Relaxed surfaces of TiW2B4 (Immm)

Miller indices refer to the conventional cell with roughly a = 3.1 Å, b = 3.2 Å, c = 13.7 Å. A slab's termination, or an adsorbate's site, needn't be the most stable one. Unless it was free, the lattice is the bulk crystal's, which may come from another functional.

A (112) slab (16 B, 4 Ti and 8 W atoms), relaxed in RPBE:
28
Lattice="4.458 0 0 -0.0781 7.2458 0 0 0 22.0936" pbc="T T F"
B 1.163 1.55 7.429
B 0.05 5.703 7.63
B 0.082 0.164 7.786
W 3.371 2.09 7.794
Ti 2.212 6.574 7.906
B 3.349 4.48 8.055
W 1.128 3.809 8.178
B 3.472 0.7 9.498
B 2.31 5.045 9.701
W 1.217 1.388 9.768
Ti 0.078 5.885 10.013
W 3.456 3.103 10.232
B 2.308 6.706 10.232
B 1.221 3.803 10.438
B 1.32 0.018 11.656
W 3.543 0.718 11.861
B 0.156 4.361 11.862
Ti 2.385 5.183 12.08
W 1.325 2.433 12.326
B 0.153 6.022 12.392
B 3.528 3.121 12.595
W 1.413 0.012 13.916
B 3.572 6.588 14.039
Ti 0.252 4.493 14.187
W 3.629 1.731 14.3
B 2.46 3.658 14.308
B 2.413 5.364 14.463
B 1.378 2.271 14.665

A (112) slab with H added as an adsorbate (32 B, 1 H, 8 Ti and 16 W atoms), relaxed in RPBE with the first 28 atoms held:
57
Lattice="4.3799 7.2458 0 -4.5361 7.2458 0 0 0 22.0936" pbc="T T F"
B -3.373 8.796 6.179
B 1.085 8.796 6.179
B 0.05 5.703 6.38
B -0.028 12.949 6.38
B 0.082 0.164 6.536
W -1.087 2.09 6.544
B 0.003 7.41 6.536
W -1.165 9.336 6.544
Ti -2.246 6.574 6.656
Ti 2.212 6.574 6.656
B -1.109 4.48 6.805
B -1.187 11.726 6.805
W 1.128 3.809 6.928
W 1.05 11.055 6.928
B -1.064 7.946 8.248
B 3.394 7.946 8.248
B -2.148 5.045 8.451
B 2.31 5.045 8.451
W -3.319 8.634 8.518
W 1.139 8.634 8.518
Ti 0.078 5.885 8.763
Ti 0 13.13 8.763
W -1.002 3.103 8.982
B -2.15 6.706 8.982
B 2.308 6.706 8.982
W -1.08 10.349 8.982
B 1.221 3.803 9.188
B 1.143 11.049 9.188
B -3.215 7.269 10.405
B 1.242 7.266 10.401
B 0.154 4.363 10.607
W -0.988 7.971 10.61
W 3.47 7.97 10.607
B 0.076 11.611 10.605
Ti -2.073 5.19 10.826
Ti 2.382 5.187 10.825
W 1.317 2.435 11.1
B 0.149 6.027 11.129
W 1.241 9.682 11.08
B 0.068 13.272 11.132
B -0.939 3.12 11.351
B -1.013 10.371 11.354
W -3.119 7.243 12.655
W 1.34 7.261 12.66
B -0.888 6.589 12.779
B 3.57 6.586 12.775
Ti 0.249 4.521 12.913
Ti 0.177 11.744 12.93
B -2.016 3.661 13.015
B -2.059 10.909 12.993
W -0.863 1.721 13.07
W -0.894 8.968 13.055
B -2.043 5.361 13.208
B 2.415 5.366 13.208
B -3.122 9.502 13.427
B 1.291 9.525 13.423
H 0.425 2.636 14.249

A (112) slab with H added as an adsorbate (32 B, 1 H, 8 Ti and 16 W atoms), relaxed in RPBE with the first 28 atoms held:
57
Lattice="4.3799 7.2458 0 -4.5361 7.2458 0 0 0 22.0936" pbc="T T F"
B -3.373 8.796 6.179
B 1.085 8.796 6.179
B 0.05 5.703 6.38
B -0.028 12.949 6.38
B 0.082 0.164 6.536
W -1.087 2.09 6.544
B 0.003 7.41 6.536
W -1.165 9.336 6.544
Ti -2.246 6.574 6.656
Ti 2.212 6.574 6.656
B -1.109 4.48 6.805
B -1.187 11.726 6.805
W 1.128 3.809 6.928
W 1.05 11.055 6.928
B -1.064 7.946 8.248
B 3.394 7.946 8.248
B -2.148 5.045 8.451
B 2.31 5.045 8.451
W -3.319 8.634 8.518
W 1.139 8.634 8.518
Ti 0.078 5.885 8.763
Ti 0 13.13 8.763
W -1.002 3.103 8.982
B -2.15 6.706 8.982
B 2.308 6.706 8.982
W -1.08 10.349 8.982
B 1.221 3.803 9.188
B 1.143 11.049 9.188
B -3.218 7.264 10.403
B 1.241 7.261 10.404
B 0.154 4.36 10.61
W -0.992 7.965 10.611
W 3.462 7.967 10.607
B 0.079 11.607 10.61
Ti -2.072 5.187 10.827
Ti 2.381 5.187 10.842
W 1.318 2.434 11.08
B 0.147 6.02 11.14
W 1.24 9.679 11.082
B 0.068 13.27 11.146
B -0.937 3.105 11.329
B -1.011 10.37 11.35
B -0.897 6.583 12.732
B 3.595 6.587 12.71
W -3.116 7.264 12.659
W 1.326 7.283 12.658
Ti 0.233 4.463 12.932
Ti 0.187 11.733 12.944
B -2.068 10.883 13.024
W -0.829 1.744 13.053
B -2.002 3.661 13.094
W -0.906 8.972 13.053
B 2.468 5.348 13.221
B -2.041 5.366 13.217
B -3.154 9.513 13.422
B 1.3 9.525 13.424
H 1.556 5.831 14.052

A (112) slab with H added as an adsorbate (32 B, 1 H, 8 Ti and 16 W atoms), relaxed in RPBE with the first 28 atoms held:
57
Lattice="4.3799 7.2458 0 -4.5361 7.2458 0 0 0 22.0936" pbc="T T F"
B -3.373 8.796 6.179
B 1.085 8.796 6.179
B 0.05 5.703 6.38
B -0.028 12.949 6.38
B 0.082 0.164 6.536
W -1.087 2.09 6.544
B 0.003 7.41 6.536
W -1.165 9.336 6.544
Ti -2.246 6.574 6.656
Ti 2.212 6.574 6.656
B -1.109 4.48 6.805
B -1.187 11.726 6.805
W 1.128 3.809 6.928
W 1.05 11.055 6.928
B -1.064 7.946 8.248
B 3.394 7.946 8.248
B -2.148 5.045 8.451
B 2.31 5.045 8.451
W -3.319 8.634 8.518
W 1.139 8.634 8.518
Ti 0.078 5.885 8.763
Ti 0 13.13 8.763
W -1.002 3.103 8.982
B -2.15 6.706 8.982
B 2.308 6.706 8.982
W -1.08 10.349 8.982
B 1.221 3.803 9.188
B 1.143 11.049 9.188
B -3.219 7.269 10.408
B 1.239 7.265 10.408
B 0.151 4.365 10.616
W -0.994 7.968 10.609
W 3.463 7.962 10.593
B 0.079 11.608 10.613
Ti -2.07 5.187 10.83
Ti 2.383 5.187 10.831
W 1.308 2.433 11.08
B 0.149 6.025 11.15
W 1.259 9.674 11.088
B 0.067 13.272 11.14
B -0.928 3.116 11.35
B -1.004 10.362 11.332
W -3.136 7.266 12.666
W 1.33 7.273 12.665
B -0.893 6.592 12.788
B 3.564 6.599 12.787
Ti 0.246 4.489 12.947
Ti 0.168 11.743 12.938
W -0.905 8.986 13.047
W -0.831 1.73 13.146
B -2.004 3.663 13.072
B -2.082 10.913 13.068
B -2.052 5.372 13.217
B 2.41 5.371 13.208
B -3.147 9.53 13.416
B 1.278 9.537 13.429
H -0.901 1.461 14.878
